Relaxed structures: GaAs0.0625Sb0.9375/AlAs on In0.875Ga0.125As0.1875P0.8125(110)

Each layer is strained to the substrate's lattice, and an alloy is one quasirandom cell.

Bulk GaAs0.0625Sb0.9375, strained in its (110) plane (GaAs0.0625Sb0.9375), relaxed in r2SCAN+rVV10:
{"group": "Pmm2", "cell": {"a": 8.297, "b": 8.801, "c": 11.734}, "sites": [["As", "1d", 0.5, 0.5, 0.877], ["Ga", "2e", 0.2511, 0, 0.7475], ["Ga", "2e", 0.2517, 0, 0.2452], ["Ga", "2f", 0.2498, 0.5, 0.2474], ["Ga", "2f", 0.2617, 0.5, 0.7546], ["Ga", "2g", 0, 0.2503, 0.9974], ["Ga", "2g", 0, 0.2515, 0.4999], ["Ga", "2h", 0.5, 0.2498, 0.4975], ["Ga", "2h", 0.5, 0.2615, 0.991], ["Sb", "1a", 0, 0, 0.3772], ["Sb", "1a", 0, 0, 0.8772], ["Sb", "1b", 0, 0.5, 0.3778], ["Sb", "1b", 0, 0.5, 0.877], ["Sb", "1c", 0.5, 0, 0.3773], ["Sb", "1c", 0.5, 0, 0.8786], ["Sb", "1d", 0.5, 0.5, 0.3775], ["Sb", "4i", 0.2521, 0.2519, 0.6298], ["Sb", "4i", 0.2522, 0.252, 0.1252]]}

Bulk AlAs, strained in its (110) plane (AlAs), relaxed in r2SCAN+rVV10:
{"group": "Imm2", "cell": {"a": 3.936, "b": 4.149, "c": 5.867}, "sites": [["Al", "2a", 0, 0, 0.2531], ["As", "2b", 0, 0.5, 0.4969]]}

A superlattice of the two layers (32 Al, 34 As, 32 Ga and 30 Sb atoms), relaxed in r2SCAN:
128
Lattice="8.2972 0 0 0 11.734 0 0 0 33.3465" pbc="T T T"
Ga 4.149 0.093 1.037
Ga 0 5.956 1.029
Sb 2.054 4.367 1.096
Sb 6.243 4.367 1.096
Ga 4.149 5.917 1.067
Sb 2.055 10.294 1.099
Sb 6.242 10.294 1.099
Ga 0 0.168 1.16
As 0 1.49 3.277
Sb 4.149 1.483 3.265
Ga 1.979 2.936 3.3
Ga 6.318 2.936 3.3
Sb 0 7.345 3.262
Sb 4.149 7.339 3.273
Ga 2.077 8.883 3.298
Ga 6.22 8.883 3.298
Ga 0 0.148 5.379
Ga 4.149 0.077 5.477
Sb 2.056 4.388 5.488
Sb 6.241 4.388 5.488
Ga 0 5.945 5.479
Ga 4.149 5.912 5.471
Sb 2.057 10.306 5.485
Sb 6.241 10.306 5.485
Sb 0 1.461 7.688
Sb 4.149 1.482 7.688
Ga 2.063 3.003 7.703
Ga 6.234 3.003 7.703
Sb 0 7.347 7.688
Sb 4.149 7.35 7.688
Ga 2.06 8.898 7.703
Ga 6.238 8.898 7.703
Ga 4.149 0.073 9.896
Sb 2.057 4.386 9.922
Sb 6.241 4.386 9.922
Ga 0 5.94 9.894
Ga 4.149 5.911 9.902
Sb 2.057 10.305 9.925
Sb 6.24 10.305 9.925
Ga 0 0.146 9.993
As 0 1.492 12.082
Sb 4.149 1.486 12.094
Ga 1.979 2.928 12.113
Ga 6.318 2.928 12.113
Sb 0 7.349 12.097
Sb 4.149 7.34 12.089
Ga 2.077 8.876 12.116
Ga 6.22 8.876 12.116
Ga 0 0.166 14.175
Ga 4.149 0.092 14.299
Sb 2.053 4.382 14.315
Sb 6.244 4.382 14.315
Ga 4.149 5.909 14.272
Ga 0 5.954 14.304
Sb 2.054 10.314 14.308
Sb 6.243 10.314 14.308
Sb 0 1.459 16.477
Sb 4.149 1.47 16.525
Sb 0 7.336 16.523
Sb 4.149 7.336 16.481
Ga 2.067 8.911 16.546
Ga 6.23 8.912 16.546
Ga 2.069 3.031 16.569
Ga 6.228 3.031 16.569
As 2.076 4.396 18.621
As 6.221 4.396 18.621
Al 4.149 5.779 18.644
As 2.076 10.252 18.616
As 6.221 10.252 18.616
Al 0 11.628 18.634
Al 0 5.769 18.663
Al 4.149 11.633 18.659
As 0 1.447 20.56
As 4.149 1.448 20.579
Al 2.075 2.863 20.556
Al 6.222 2.863 20.556
As 0 7.316 20.582
As 4.149 7.316 20.575
Al 2.074 8.728 20.558
Al 6.223 8.728 20.558
As 2.074 4.378 22.52
As 6.223 4.378 22.52
Al 0 5.808 22.539
Al 4.149 5.808 22.535
As 2.074 10.248 22.519
As 6.223 10.248 22.519
Al 0 11.678 22.53
Al 4.149 11.676 22.537
As 0 1.448 24.501
As 4.149 1.449 24.5
Al 2.074 2.878 24.49
Al 6.223 2.878 24.49
As 0 7.316 24.501
As 4.149 7.316 24.5
Al 2.074 8.747 24.49
Al 6.223 8.747 24.49
As 2.074 4.381 26.456
As 6.223 4.381 26.456
Al 0 5.811 26.464
Al 4.149 5.811 26.467
As 2.074 10.25 26.456
As 6.223 10.25 26.456
Al 0 11.681 26.473
Al 4.149 11.679 26.465
As 4.149 1.445 28.435
Al 2.075 2.875 28.421
Al 6.222 2.875 28.421
As 0 7.313 28.432
As 4.149 7.313 28.438
Al 2.074 8.741 28.419
Al 6.223 8.741 28.419
As 0 1.443 28.455
As 2.076 4.385 30.377
As 6.221 4.385 30.377
Al 0 5.795 30.392
Al 4.149 5.804 30.408
As 2.076 10.243 30.38
As 6.221 10.243 30.38
Al 0 11.655 30.424
Al 4.149 11.659 30.395
As 4.149 1.454 32.327
Al 2.071 2.827 32.289
Al 6.226 2.827 32.289
As 0 7.322 32.328
Al 2.068 8.705 32.31
Al 6.229 8.705 32.31
As 0 1.449 32.373
As 4.149 7.317 32.368
